Relaxed crystal structures

CuGePSe (R3m), relaxed in r2SCAN:
{"group": "R3m", "cell": {"a": 3.851, "c": 19.074}, "sites": [["Cu", "3a", 0, 0, 0], ["Ge", "3a", 0, 0, 0.4991], ["P", "3a", 0, 0, 0.1153], ["Se", "3a", 0, 0, 0.6229]]}

CuGePSe (Pmm2), no spin, relaxed in r2SCAN:
{"group": "Pmm2", "cell": {"a": 3.765, "b": 3.936, "c": 5.514}, "sites": [["Cu", "1a", 0, 0, 0], ["P", "1b", 0, 0.5, 0.1897], ["Ge", "1d", 0.5, 0.5, 0.4395], ["Se", "1c", 0.5, 0, 0.7179]]}
